Relaxed point defects in NiGe2O6 (P42/mnm)

Each is one defect in a periodic cell, named by the atoms that it adds and removes. Nearby atoms may have rearranged, and its site needn't be the most stable one. Unless it was free, the lattice is the bulk crystal's, which may come from another functional.

One O vacancy (Ge20Ni10O59, charge +2), loosely relaxed in r2SCAN:
89
Lattice="0 4.3616 8.6076 8.7231 -4.3616 0 4.3616 8.7231 0" pbc="T T T"
O 3.052 -1.319 0.026
Ni 0.028 0.028 0.02
O 7.406 3.028 0.004
O 11.776 3.033 0.022
Ni 8.724 4.349 0.007
O 5.663 5.733 0.047
O 10.062 5.662 0.012
Ge 2.311 2.313 1.28
Ge 6.524 -2.174 1.438
O 9.564 -0.909 1.443
O 5.191 -0.819 1.422
O 7.89 0.815 1.413
Ge 10.853 2.125 1.396
Ge 6.548 2.17 1.431
O 5.187 3.509 1.419
O 9.558 3.497 1.427
O 3.491 5.153 1.418
O 7.882 5.188 1.435
O 3.477 0.861 1.452
O 12.332 5.267 1.477
Ge 6.569 6.547 1.465
O 5.279 7.99 1.484
O 7.342 -1.308 2.873
Ge 4.383 0.011 2.875
Ge 8.705 -0.01 2.869
O 5.694 1.346 2.874
O 10.052 1.282 2.865
O 2.942 2.943 2.873
O 7.383 2.999 2.872
Ge 8.719 4.343 2.864
Ge 4.374 4.361 2.851
O 5.676 5.741 2.878
O 10.079 5.679 2.874
O 2.955 7.293 2.855
O 7.43 7.369 2.888
Ge 4.19 8.554 2.857
O 12.322 5.279 4.245
O 5.283 7.964 4.249
O 3.439 0.829 4.308
O 7.878 0.862 4.31
Ni 10.874 2.135 4.29
Ni 6.539 2.172 4.303
O 0.815 3.411 4.305
O 5.202 3.491 4.285
O 9.572 3.482 4.299
O 3.478 5.172 4.283
O 7.85 5.2 4.299
Ni 10.899 6.548 4.295
Ni 6.563 6.552 4.297
O 9.583 7.869 4.313
Ni 2.228 2.225 4.41
Ge 8.701 -0.02 5.748
O 5.679 1.347 5.732
O 10.075 1.294 5.705
O 7.361 3.017 5.732
Ge 4.407 4.395 5.723
Ge 8.72 4.355 5.732
O 5.69 5.747 5.718
O 10.087 5.676 5.721
O 3.039 7.381 5.676
O 7.406 7.362 5.732
O 11.726 7.388 5.729
Ge 4.381 8.744 5.722
O 3.063 3.027 5.797
Ge 8.721 8.715 5.756
O 5.738 10.096 5.778
Ge 2.18 6.541 7.103
O 7.896 0.84 7.19
Ge 6.541 2.16 7.172
O 0.849 3.535 7.194
O 5.194 3.528 7.185
O 9.55 3.489 7.154
O 3.519 5.198 7.156
O 7.877 5.179 7.179
Ge 6.556 6.544 7.174
Ge 10.907 6.547 7.166
O 5.247 7.93 7.154
O 9.565 7.875 7.189
O 3.556 9.593 7.154
O 7.878 9.552 7.201
Ge 6.545 10.903 7.232
O 3.098 7.447 8.485
O 7.384 3.031 8.607
Ni 8.714 4.322 8.593
Ni 4.346 4.374 8.603
O 10.05 5.639 8.573
O 1.364 5.71 8.593
O 5.664 5.703 8.597
Ni 4.395 8.754 8.584

One O vacancy (Ge20Ni10O59, charge +1, atomic moments summing to 0.9 μB), loosely relaxed in r2SCAN:
89
Lattice="0 4.3616 8.6076 8.7231 -4.3616 0 4.3616 8.7231 0" pbc="T T T"
O 3.054 -1.317 0.025
O 7.399 -1.342 0.007
Ni 0.026 0.032 0.014
Ni 4.351 0.014 0.007
O 5.67 1.339 0.004
O 7.406 3.022 0.001
O 11.771 3.039 0.021
Ni 8.723 4.344 0.001
O 5.674 5.742 0.022
O 10.064 5.659 0.012
Ge 2.315 2.315 1.282
Ge 6.523 -2.175 1.439
O 9.565 -0.905 1.445
O 5.186 -0.826 1.429
O 7.894 0.815 1.42
Ge 10.854 2.125 1.398
Ge 6.548 2.171 1.435
O 5.193 3.517 1.421
O 9.556 3.494 1.426
O 3.5 5.166 1.419
O 7.882 5.181 1.429
O 3.474 0.859 1.456
O 12.332 5.266 1.481
Ge 6.569 6.543 1.452
O 5.277 7.988 1.48
O 7.33 -1.309 2.869
Ge 4.371 0.004 2.884
Ge 8.703 -0.018 2.88
O 5.698 1.339 2.874
O 10.05 1.29 2.864
O 2.945 2.947 2.859
O 7.379 3.003 2.874
Ge 8.718 4.341 2.864
Ge 4.364 4.353 2.86
O 5.672 5.733 2.87
O 10.079 5.67 2.873
O 2.956 7.298 2.856
O 7.425 7.351 2.881
Ge 4.197 8.556 2.859
O 12.323 5.274 4.245
O 5.281 7.954 4.249
O 3.465 0.816 4.296
O 7.866 0.868 4.312
Ni 10.879 2.136 4.293
Ni 6.534 2.174 4.305
O 0.8 3.44 4.293
O 5.2 3.495 4.291
O 9.567 3.48 4.299
O 3.481 5.181 4.289
O 7.85 5.2 4.3
Ni 6.554 6.54 4.295
Ni 10.901 6.544 4.295
O 9.58 7.847 4.315
Ni 2.196 2.196 4.364
Ge 8.712 -0.023 5.736
O 5.683 1.344 5.736
O 10.077 1.308 5.711
O 7.362 3.019 5.732
Ge 8.719 4.352 5.734
O 5.678 5.729 5.718
O 10.09 5.67 5.722
O 3.042 7.393 5.676
O 7.398 7.352 5.732
O 11.722 7.389 5.73
Ge 8.709 8.72 5.743
Ge 4.398 8.758 5.729
O 3.07 3.053 5.814
Ge 4.37 4.355 5.752
O 5.726 10.087 5.766
Ge 2.196 6.544 7.108
O 7.896 0.842 7.181
Ge 6.537 2.171 7.175
O 0.847 3.542 7.191
O 9.553 3.489 7.157
O 5.234 3.551 7.207
O 3.546 5.236 7.18
O 7.878 5.178 7.18
Ge 6.541 6.533 7.171
Ge 10.906 6.547 7.166
O 5.242 7.92 7.162
O 9.559 7.872 7.18
O 7.88 9.548 7.197
O 3.549 9.593 7.159
Ge 6.57 10.929 7.189
O 3.093 7.464 8.493
Ni 8.716 4.32 8.598
O 10.048 5.642 8.575
O 1.365 5.714 8.594
Ni 4.4 8.762 8.586

One Ni vacancy (Ge20Ni9O60, charge -4), loosely relaxed in r2SCAN:
89
Lattice="0 4.3616 8.6076 8.7231 -4.3616 0 4.3616 8.7231 0" pbc="T T T"
O 7.346 -1.312 0.008
Ni 4.375 -0.015 -0.001
Ni 8.703 -0.009 0.011
O 5.688 1.329 0.001
O 10.001 1.284 0.004
O 11.687 2.98 0
O 9.986 5.706 0.003
O 5.223 -0.846 1.434
O 9.55 -0.823 1.448
O 3.557 0.843 1.441
O 7.878 0.846 1.446
Ge 2.167 2.171 1.403
Ge 6.547 2.181 1.436
Ge 10.911 2.199 1.408
O 5.214 3.517 1.427
O 9.527 3.523 1.439
O 3.533 5.195 1.428
O 7.858 5.204 1.432
Ge 6.5 6.598 1.433
Ge 6.586 -2.234 1.452
O 12.185 5.23 1.477
O 5.261 7.856 1.477
Ge 4.357 8.721 2.734
O 7.337 -1.284 2.908
Ge 4.378 -0.023 2.866
Ge 8.719 0.002 2.903
O 5.711 1.336 2.878
O 10.068 1.344 2.865
O 1.343 1.355 2.865
O 3.016 3.029 2.852
O 7.389 3.022 2.878
Ge 4.362 4.367 2.856
Ge 8.716 4.387 2.868
O 5.745 5.646 2.887
O 9.998 5.746 2.9
O 7.447 7.333 2.893
O 3.008 7.378 2.864
O 3.494 0.842 4.274
O 7.886 0.878 4.331
Ni 2.18 2.183 4.283
Ni 6.546 2.182 4.304
Ni 10.903 2.182 4.302
O 0.853 3.511 4.321
O 5.217 3.503 4.284
O 9.573 3.506 4.305
O 3.511 5.219 4.301
O 7.866 5.222 4.321
O 12.23 5.213 4.286
Ni 6.536 6.543 4.302
Ni 10.903 6.541 4.324
O 5.196 7.846 4.275
O 9.589 7.882 4.332
O 10.076 1.347 5.741
O 5.636 1.391 5.713
O 3.085 2.978 5.706
O 7.338 3.078 5.719
Ge 4.367 4.338 5.738
Ge 8.721 4.358 5.749
O 5.694 5.703 5.728
O 3.015 7.381 5.74
O 7.372 7.389 5.728
O 11.74 7.369 5.742
Ge 4.364 8.722 5.703
Ge 8.705 8.748 5.74
O 5.746 10.008 5.699
O 10.067 5.696 5.754
Ge 8.726 0.004 5.872
O 7.822 0.869 7.128
O 0.897 3.494 7.128
Ge 6.582 2.127 7.172
O 5.225 3.521 7.174
O 9.551 3.53 7.178
O 3.556 5.202 7.167
O 7.87 5.208 7.178
Ge 2.172 6.525 7.197
Ge 6.537 6.544 7.17
Ge 10.916 6.554 7.204
O 5.206 7.879 7.161
O 9.525 7.882 7.165
O 3.533 9.547 7.158
O 7.859 9.57 7.172
Ge 6.497 10.96 7.154
O 3.097 3.018 8.603
O 1.397 5.745 8.606
O 3.082 7.441 8.602
O 7.395 7.397 8.606
Ni 4.38 8.733 8.595
Ni 8.708 8.739 8.606
O 5.736 10.036 8.597

One Ni vacancy (Ge20Ni9O60, charge -2, atomic moments summing to 1.7 μB), relaxed in r2SCAN:
89
Lattice="0 4.3616 8.6076 8.7231 -4.3616 0 4.3616 8.7231 0" pbc="T T T"
O 3.071 -1.329 0.004
O 7.364 -1.323 0.012
Ni 4.369 -0.008 0.002
Ni 8.708 -0.006 0.004
O 5.685 1.327 0.001
O 7.396 3.037 0
Ni 8.713 4.37 0.003
O 5.718 5.688 0
O 10.012 5.69 0.009
O 5.212 -0.844 1.434
O 9.557 -0.827 1.434
O 3.544 0.843 1.435
O 7.877 0.843 1.435
Ge 2.178 2.18 1.403
Ge 6.542 2.181 1.436
Ge 10.902 2.184 1.412
O 5.211 3.524 1.429
O 9.542 3.521 1.433
O 3.531 5.201 1.426
O 7.87 5.205 1.433
Ge 6.517 6.574 1.444
Ge 6.562 -2.215 1.456
O 12.205 5.235 1.471
O 5.247 7.86 1.471
Ge 4.357 8.722 2.779
O 7.348 -1.299 2.898
Ge 4.372 -0.012 2.869
Ge 8.719 0.003 2.88
O 1.343 1.348 2.86
O 5.704 1.341 2.879
O 10.064 1.345 2.866
O 3.02 3.022 2.857
O 7.384 3.02 2.879
Ge 4.363 4.362 2.863
Ge 8.717 4.374 2.871
O 5.733 5.659 2.891
O 10.014 5.731 2.899
O 3.013 7.381 2.86
O 7.426 7.352 2.894
O 3.502 0.854 4.291
O 7.876 0.87 4.312
Ni 2.18 2.182 4.288
Ni 6.543 2.181 4.307
Ni 10.904 2.184 4.3
O 0.854 3.506 4.3
O 5.214 3.498 4.3
O 9.576 3.505 4.305
O 3.506 5.218 4.3
O 7.86 5.215 4.318
O 12.231 5.217 4.293
Ni 6.537 6.543 4.307
Ni 10.902 6.54 4.319
O 5.207 7.861 4.286
O 9.584 7.876 4.324
O 10.075 1.346 5.731
O 5.667 1.367 5.726
O 3.053 2.998 5.719
O 7.356 3.048 5.729
Ge 4.363 4.354 5.741
Ge 8.722 4.361 5.747
O 5.694 5.706 5.732
O 10.064 5.7 5.748
O 3.019 7.38 5.738
O 7.376 7.386 5.732
O 11.741 7.371 5.735
Ge 4.361 8.723 5.716
Ge 8.711 8.732 5.744
O 5.731 10.035 5.714
Ge 8.727 0.002 5.792
O 7.839 0.864 7.098
O 0.884 3.499 7.096
Ge 6.559 2.155 7.186
O 5.208 3.517 7.178
O 9.55 3.523 7.179
O 3.539 5.199 7.175
O 7.867 5.199 7.178
Ge 2.176 6.535 7.188
Ge 6.537 6.545 7.173
Ge 10.911 6.547 7.193
O 5.206 7.887 7.167
O 9.545 7.884 7.177
O 3.532 9.558 7.169
O 7.873 9.569 7.178
Ge 6.522 10.933 7.173
O 10.005 5.65 8.606
O 1.373 5.735 8.602
O 3.08 7.439 8.6
O 11.72 7.359 8.606
Ni 4.375 8.732 8.6

One Ni vacancy (Ge20Ni9O60, charge -3, atomic moments summing to 0.8 μB), relaxed in r2SCAN:
89
Lattice="0 4.3616 8.6076 8.7231 -4.3616 0 4.3616 8.7231 0" pbc="T T T"
O 7.352 -1.312 0.007
Ni 8.706 -0.008 0.009
O 5.688 1.327 0
O 10.003 1.285 0.004
O 11.7 2.992 0.005
Ni 8.71 4.375 -0.001
O 10 5.698 0.003
O 5.213 -0.85 1.432
O 9.552 -0.828 1.443
O 3.552 0.844 1.436
O 7.879 0.842 1.443
Ge 2.171 2.174 1.402
Ge 6.547 2.181 1.435
Ge 10.905 2.191 1.412
O 5.212 3.519 1.427
O 9.53 3.521 1.437
O 3.532 5.198 1.426
O 7.866 5.207 1.432
Ge 6.508 6.585 1.435
Ge 6.575 -2.226 1.451
O 12.204 5.239 1.466
O 5.254 7.86 1.465
Ge 4.355 8.72 2.754
O 7.34 -1.29 2.901
Ge 4.377 -0.017 2.866
Ge 8.72 0.002 2.899
O 1.343 1.348 2.86
O 5.714 1.333 2.877
O 10.068 1.342 2.868
O 3.014 3.026 2.853
O 7.387 3.02 2.878
Ge 4.361 4.364 2.858
Ge 8.715 4.381 2.87
O 5.741 5.651 2.886
O 10.011 5.736 2.898
O 7.431 7.348 2.89
O 3.008 7.382 2.862
O 3.502 0.852 4.279
O 7.887 0.877 4.329
Ni 2.18 2.181 4.284
Ni 6.546 2.181 4.304
Ni 10.903 2.181 4.303
O 0.85 3.505 4.317
O 5.214 3.499 4.287
O 9.573 3.505 4.307
O 3.51 5.22 4.3
O 7.868 5.226 4.319
O 12.233 5.219 4.289
Ni 6.536 6.544 4.302
Ni 10.903 6.543 4.321
O 5.195 7.848 4.277
O 9.581 7.873 4.327
O 10.075 1.343 5.744
O 5.652 1.377 5.716
O 3.072 2.989 5.708
O 7.341 3.074 5.72
Ge 4.368 4.343 5.736
Ge 8.722 4.361 5.749
O 5.696 5.704 5.727
O 3.015 7.382 5.738
O 7.369 7.392 5.729
O 11.739 7.377 5.745
Ge 4.363 8.723 5.708
Ge 8.707 8.742 5.74
O 5.743 10.014 5.704
O 10.068 5.699 5.753
Ge 8.727 0.005 5.851
O 7.829 0.865 7.141
O 0.878 3.485 7.139
Ge 6.575 2.14 7.171
O 5.217 3.518 7.174
O 9.551 3.527 7.18
O 3.553 5.204 7.169
O 7.871 5.206 7.179
Ge 2.178 6.534 7.195
Ge 6.537 6.544 7.171
Ge 10.912 6.551 7.204
O 5.205 7.882 7.163
O 9.531 7.88 7.17
O 3.531 9.553 7.163
O 7.87 9.574 7.174
Ge 6.508 10.95 7.155
O 3.083 3.027 8.603
Ni 4.373 4.35 8.607
O 1.383 5.733 8.601
O 3.08 7.44 8.603
O 7.395 7.398 8.606
Ni 4.377 8.733 8.596
O 5.731 10.037 8.599

One Ni vacancy (Ge20Ni9O60, charge -1, atomic moments summing to 2.6 μB), loosely relaxed in r2SCAN:
89
Lattice="0 4.3616 8.6076 8.7231 -4.3616 0 4.3616 8.7231 0" pbc="T T T"
O 7.368 -1.317 0.002
Ni 8.71 -0.003 0.004
O 5.685 1.327 0
O 10.016 1.289 0.002
O 1.351 1.352 0.006
Ni 8.713 4.371 0
O 10.012 5.695 0.003
Ge 6.557 -2.195 1.436
O 5.202 -0.842 1.432
O 9.549 -0.843 1.43
O 3.533 0.843 1.426
O 7.88 0.84 1.437
Ge 2.185 2.187 1.422
Ge 6.545 2.182 1.434
Ge 10.901 2.183 1.423
O 5.207 3.524 1.429
O 9.549 3.52 1.424
O 3.534 5.211 1.419
O 7.877 5.203 1.432
Ge 6.534 6.568 1.427
O 12.189 5.21 1.491
O 5.239 7.865 1.487
Ge 4.361 8.724 2.816
O 7.351 -1.308 2.891
Ge 4.372 -0.002 2.866
Ge 8.722 0.002 2.883
O 1.348 1.349 2.868
O 5.71 1.336 2.874
O 10.068 1.337 2.871
O 3.017 3.033 2.866
O 7.381 3.022 2.876
Ge 4.361 4.368 2.861
Ge 8.719 4.365 2.867
O 5.729 5.679 2.879
O 10.041 5.717 2.885
O 3.012 7.382 2.868
O 7.413 7.363 2.886
O 3.509 0.861 4.291
O 7.876 0.872 4.312
Ni 2.181 2.184 4.293
Ni 6.541 2.183 4.303
Ni 10.903 2.182 4.303
O 0.849 3.497 4.306
O 5.211 3.502 4.296
O 9.571 3.498 4.304
O 3.513 5.228 4.301
O 7.872 5.224 4.31
O 12.235 5.227 4.299
Ni 6.542 6.543 4.303
Ni 10.903 6.541 4.313
O 5.208 7.853 4.294
O 9.574 7.864 4.316
O 10.072 1.342 5.737
O 5.672 1.362 5.721
O 3.043 3.007 5.72
O 7.354 3.047 5.726
Ge 4.364 4.36 5.738
Ge 8.722 4.356 5.745
O 5.702 5.703 5.73
O 10.066 5.691 5.739
O 3.015 7.388 5.736
O 7.373 7.389 5.732
O 11.735 7.375 5.738
Ge 4.361 8.722 5.724
Ge 8.712 8.728 5.74
O 5.732 10.033 5.715
Ge 8.723 0.001 5.789
O 7.836 0.854 7.118
O 0.886 3.509 7.115
Ge 6.551 2.159 7.179
O 5.206 3.523 7.174
O 9.549 3.513 7.187
O 3.534 5.206 7.181
O 7.877 5.201 7.177
Ge 2.181 6.54 7.184
Ge 6.54 6.542 7.173
Ge 10.897 6.536 7.184
O 5.204 7.885 7.17
O 9.549 7.882 7.18
O 3.534 9.568 7.177
O 7.88 9.568 7.174
Ge 6.526 10.922 7.169
O 3.07 3.031 8.603
Ni 4.37 4.355 8.606
O 3.068 7.435 8.605
O 7.398 7.399 8.606
O 11.731 7.372 8.6
Ni 4.374 8.728 8.602
O 5.716 10.042 8.604

One Ge vacancy (Ge19Ni10O60, charge -4), loosely relaxed in r2SCAN:
89
Lattice="0 4.3616 8.6076 8.7231 -4.3616 0 4.3616 8.7231 0" pbc="T T T"
Ni 4.38 -0.016 0.004
Ni 8.722 0.015 0
O 1.322 1.318 0.005
O 5.692 1.327 0
O 10.058 1.339 0.023
O 3.02 3.031 0.01
O 11.762 3.042 0.011
Ni 4.36 8.721 0.056
O 5.236 -0.85 1.432
O 9.541 -0.848 1.426
O 3.536 0.824 1.428
O 7.88 0.848 1.433
Ge 6.54 2.189 1.435
O 5.205 3.517 1.419
O 9.556 3.54 1.429
O 3.54 5.216 1.411
O 7.858 5.212 1.429
O 12.244 5.186 1.432
Ge 6.472 6.606 1.434
O 5.199 7.888 1.425
Ge 6.618 -2.249 1.454
Ge 2.142 2.137 1.46
Ge 10.949 2.227 1.475
O 3.039 3.045 2.849
O 7.362 -1.315 2.896
Ge 4.355 -0.029 2.869
Ge 8.719 -0.017 2.879
O 5.709 1.334 2.87
O 10.042 1.323 2.861
O 1.354 1.375 2.909
O 7.385 3.026 2.869
Ge 4.366 4.384 2.852
Ge 8.735 4.391 2.87
O 5.726 5.676 2.881
O 10.042 5.734 2.888
O 3 7.361 2.924
O 7.402 7.355 2.876
O 3.516 0.887 4.285
O 7.87 0.864 4.319
Ni 2.196 2.199 4.272
Ni 6.543 2.184 4.302
Ni 10.887 2.163 4.285
O 0.86 3.523 4.314
O 5.217 3.5 4.297
O 9.568 3.475 4.298
O 3.502 5.204 4.299
O 7.888 5.202 4.31
O 12.156 5.227 4.284
Ni 10.923 6.528 4.336
Ni 6.521 6.559 4.32
O 5.274 7.847 4.273
O 9.562 7.887 4.313
Ge 4.361 8.72 5.585
O 5.692 1.353 5.731
O 7.381 3.027 5.735
Ge 4.35 4.356 5.741
Ge 8.73 4.362 5.729
O 5.701 5.69 5.731
O 3.01 7.356 5.719
O 7.381 7.385 5.735
Ge 8.713 8.73 5.725
O 5.714 10.075 5.699
Ge 8.732 0.002 5.775
O 10.046 1.325 5.775
O 3.046 3.035 5.754
O 10.06 5.708 5.753
O 11.745 7.388 5.75
O 5.18 7.877 7.13
O 3.527 9.543 7.14
Ge 6.528 10.914 7.149
O 7.853 0.836 7.187
Ge 6.552 2.171 7.177
O 0.838 3.5 7.191
O 5.234 3.534 7.172
O 9.564 3.533 7.179
O 3.543 5.213 7.189
O 7.882 5.221 7.166
Ge 2.183 6.536 7.177
Ge 10.923 6.531 7.192
Ge 6.521 6.558 7.163
O 9.562 7.884 7.171
O 7.875 9.565 7.16
O 3.061 3.028 8.594
O 7.406 3.049 8.601
O 7.391 7.405 8.602
Ni 4.36 8.714 8.573
Ni 8.711 8.738 8.604
O 5.697 10.019 8.577
O 10.018 10.062 8.603

One Ge vacancy (Ge19Ni10O60, charge -2, atomic moments summing to 1.7 μB), loosely relaxed in r2SCAN:
89
Lattice="0 4.3616 8.6076 8.7231 -4.3616 0 4.3616 8.7231 0" pbc="T T T"
Ni 4.371 -0.005 0.002
Ni 8.727 0.013 0.002
O 1.326 1.317 0.01
O 5.691 1.323 0.001
O 10.059 1.331 0.02
O 3.022 3.037 0.004
O 11.758 3.045 0.017
O 10.041 5.684 0
Ni 4.359 8.723 0.043
Ge 6.591 -2.215 1.446
O 5.217 -0.849 1.427
O 9.546 -0.847 1.431
O 3.53 0.832 1.431
O 7.885 0.85 1.431
Ge 6.541 2.188 1.436
O 5.198 3.516 1.42
O 9.555 3.531 1.432
O 3.541 5.219 1.42
O 7.877 5.209 1.424
O 12.256 5.188 1.435
Ge 6.514 6.573 1.43
O 5.185 7.879 1.423
Ge 2.154 2.154 1.457
Ge 10.935 2.214 1.475
O 7.36 -1.312 2.885
Ge 4.365 -0.018 2.869
Ge 8.717 -0.005 2.877
O 1.344 1.346 2.913
O 5.715 1.331 2.872
O 10.053 1.325 2.868
O 3.027 3.039 2.857
O 7.378 3.03 2.872
Ge 4.366 4.373 2.858
Ge 8.728 4.381 2.872
O 5.729 5.677 2.869
O 10.06 5.718 2.88
O 3.007 7.38 2.932
O 7.388 7.372 2.872
O 3.519 0.882 4.287
O 7.873 0.87 4.318
Ni 2.191 2.19 4.273
Ni 6.543 2.183 4.304
Ni 10.889 2.166 4.286
O 0.849 3.507 4.307
O 5.213 3.495 4.299
O 9.567 3.481 4.297
O 3.51 5.214 4.297
O 7.889 5.221 4.308
O 12.194 5.26 4.276
Ni 10.921 6.534 4.325
Ni 6.52 6.557 4.311
O 5.232 7.816 4.258
O 9.559 7.868 4.311
Ge 4.362 8.718 5.632
O 5.702 1.344 5.733
O 3.029 3.032 5.745
O 7.376 3.029 5.735
Ge 4.35 4.353 5.739
Ge 8.726 4.361 5.731
O 5.706 5.689 5.732
O 10.074 5.697 5.744
O 3.01 7.385 5.705
O 7.363 7.399 5.732
Ge 8.718 8.728 5.729
O 5.713 10.05 5.693
Ge 8.733 0.004 5.765
O 10.056 1.327 5.766
O 11.74 7.393 5.75
O 5.18 7.876 7.145
Ge 6.532 10.907 7.149
O 7.87 0.84 7.194
Ge 6.549 2.177 7.175
O 0.832 3.497 7.19
O 5.218 3.528 7.177
O 9.562 3.527 7.178
O 3.537 5.217 7.182
O 7.891 5.22 7.171
Ge 2.184 6.543 7.171
Ge 10.915 6.531 7.19
Ge 6.527 6.552 7.167
O 9.557 7.878 7.173
O 3.53 9.555 7.15
O 7.887 9.572 7.169
O 3.046 3.039 8.597
O 7.403 3.053 8.604
O 7.39 7.409 8.603
Ni 4.358 8.718 8.582
Ni 8.719 8.729 8.605
O 5.695 10.027 8.586

One Ge vacancy (Ge19Ni10O60, charge -3, atomic moments summing to 0.8 μB), loosely relaxed in r2SCAN:
89
Lattice="0 4.3616 8.6076 8.7231 -4.3616 0 4.3616 8.7231 0" pbc="T T T"
Ni 4.375 -0.012 0.003
Ni 8.725 0.014 0
O 1.324 1.316 0.007
O 5.691 1.324 0
O 10.06 1.335 0.021
O 3.02 3.032 0.007
O 11.761 3.044 0.013
Ni 4.361 8.721 0.056
O 5.229 -0.85 1.43
O 9.547 -0.845 1.431
O 3.534 0.828 1.431
O 7.885 0.852 1.431
Ge 6.541 2.188 1.435
O 5.199 3.512 1.419
O 9.554 3.535 1.431
O 3.537 5.214 1.417
O 7.863 5.213 1.425
O 12.256 5.188 1.441
Ge 6.481 6.599 1.433
O 5.19 7.888 1.434
Ge 6.613 -2.239 1.451
Ge 2.142 2.138 1.458
Ge 10.948 2.226 1.473
O 7.36 -1.308 2.891
Ge 4.361 -0.026 2.869
Ge 8.719 -0.007 2.878
O 1.34 1.341 2.918
O 5.713 1.332 2.872
O 10.054 1.329 2.863
O 3.026 3.035 2.852
O 7.381 3.03 2.871
Ge 4.365 4.375 2.854
Ge 8.73 4.39 2.869
O 5.729 5.67 2.876
O 10.05 5.728 2.886
O 3.014 7.385 2.93
O 7.395 7.362 2.877
O 3.517 0.883 4.285
O 7.873 0.869 4.319
Ni 2.19 2.19 4.273
Ni 6.543 2.184 4.303
Ni 10.891 2.17 4.284
O 0.856 3.517 4.31
O 5.213 3.495 4.297
O 9.568 3.481 4.295
O 3.504 5.208 4.296
O 7.888 5.212 4.31
O 12.193 5.26 4.269
Ni 10.924 6.533 4.33
Ni 6.521 6.554 4.315
O 5.236 7.814 4.26
O 9.561 7.878 4.314
Ge 4.359 8.722 5.603
O 5.695 1.35 5.732
O 3.036 3.031 5.747
O 7.377 3.031 5.734
Ge 4.35 4.353 5.74
Ge 8.73 4.361 5.729
O 5.704 5.687 5.732
O 10.07 5.701 5.747
O 3.006 7.376 5.712
O 7.368 7.394 5.733
O 11.743 7.391 5.75
Ge 8.715 8.729 5.727
O 5.72 10.053 5.697
Ge 8.733 0.004 5.773
O 10.054 1.328 5.767
O 5.176 7.876 7.136
O 3.529 9.549 7.144
O 7.862 0.839 7.19
Ge 6.554 2.171 7.177
O 0.837 3.499 7.19
O 5.225 3.53 7.175
O 9.562 3.529 7.178
O 3.539 5.213 7.184
O 7.889 5.221 7.169
Ge 2.184 6.539 7.174
Ge 10.92 6.532 7.191
Ge 6.522 6.556 7.165
O 9.559 7.882 7.173
O 7.882 9.57 7.166
Ge 6.528 10.91 7.151
O 3.054 3.032 8.596
O 7.405 3.053 8.602
O 7.389 7.407 8.602
Ni 4.358 8.715 8.576
Ni 8.714 8.735 8.606
O 5.694 10.021 8.581
O 10.029 10.054 8.606

One Ge vacancy (Ge19Ni10O60, charge -1, atomic moments summing to 0.8 μB), loosely relaxed in r2SCAN:
89
Lattice="0 4.3616 8.6076 8.7231 -4.3616 0 4.3616 8.7231 0" pbc="T T T"
Ni 4.369 -0.003 0.002
Ni 8.73 0.014 0.002
O 1.323 1.315 0.009
O 5.69 1.322 0.001
O 10.061 1.334 0.025
O 3.02 3.034 0.014
O 11.758 3.046 0.016
Ni 4.355 8.724 0.037
Ge 6.586 -2.218 1.435
O 5.214 -0.851 1.425
O 9.548 -0.844 1.431
O 3.521 0.831 1.429
O 7.889 0.849 1.431
Ge 6.543 2.184 1.436
O 5.2 3.517 1.425
O 9.56 3.532 1.427
O 3.543 5.222 1.427
O 7.88 5.208 1.423
O 12.257 5.194 1.422
Ge 6.528 6.552 1.421
O 5.197 7.884 1.408
Ge 2.14 2.146 1.465
Ge 10.935 2.22 1.476
O 7.363 -1.322 2.882
Ge 4.366 -0.009 2.861
Ge 8.718 -0.005 2.875
O 1.337 1.338 2.931
O 5.712 1.334 2.873
O 10.056 1.332 2.871
O 3.024 3.034 2.86
O 7.381 3.028 2.873
Ge 4.364 4.367 2.863
Ge 8.73 4.372 2.865
O 5.719 5.689 2.868
O 10.059 5.716 2.878
O 3.023 7.384 2.937
O 7.383 7.374 2.867
O 3.511 0.869 4.286
O 7.873 0.866 4.315
Ni 2.187 2.189 4.266
Ni 6.545 2.183 4.302
Ni 10.897 2.172 4.279
O 0.85 3.508 4.308
O 5.216 3.499 4.301
O 9.577 3.497 4.297
O 3.511 5.216 4.3
O 7.877 5.221 4.303
O 12.19 5.272 4.268
Ni 6.543 6.538 4.308
Ni 10.904 6.547 4.32
O 5.25 7.81 4.26
O 9.567 7.866 4.305
O 5.704 1.345 5.731
O 3.023 3.019 5.743
O 7.38 3.027 5.732
Ge 4.345 4.344 5.743
Ge 8.724 4.357 5.736
O 5.7 5.694 5.731
O 10.07 5.699 5.743
O 3.031 7.396 5.688
O 7.369 7.396 5.731
O 11.742 7.39 5.746
Ge 4.351 8.73 5.697
Ge 8.723 8.735 5.73
O 5.696 10.038 5.675
Ge 8.738 0.013 5.763
O 10.064 1.341 5.762
O 7.872 0.837 7.196
Ge 6.55 2.179 7.174
O 0.829 3.495 7.181
O 5.214 3.528 7.178
O 9.569 3.527 7.177
O 3.534 5.218 7.179
O 7.892 5.216 7.172
Ge 2.186 6.544 7.176
Ge 6.534 6.545 7.17
Ge 10.908 6.541 7.191
O 5.179 7.874 7.157
O 9.553 7.88 7.173
O 3.524 9.558 7.17
O 7.876 9.568 7.165
Ge 6.528 10.909 7.151
O 3.042 3.042 8.598
O 7.403 3.056 8.602
O 7.39 7.406 8.603
Ni 4.355 8.714 8.599
Ni 8.715 8.729 8.602
O 5.693 10.023 8.586
O 10.034 10.047 8.601
